Relaxed structures from a DFT study of gaseous CuCp(NH3); name: ammine(cyclopentadienyl)copper

They can include metastable forms and fragments. An ion may have rearranged or come apart. Learned potentials proposed many of the starting structures.

The anion of CuCp(NH3) (5 C, 1 Cu, 8 H and 1 N atoms, charge -1, doublet), relaxed in ωB97X-D3(BJ):
15
pbc="F F F"
Cu -0.376 0.379 -0.673
C 1.589 -0.381 -0.401
C 1.444 0.718 0.513
C 0.674 0.262 1.621
C 0.342 -1.098 1.398
C 0.898 -1.501 0.158
H 2.206 -0.389 -1.302
H 1.911 1.7 0.414
H 0.379 0.864 2.483
H -0.27 -1.722 2.054
H 0.827 -2.495 -0.289
N -2.143 0.843 -1.384
H -2.796 1.149 -0.659
H -2.091 1.607 -2.062
H -2.592 0.063 -1.869
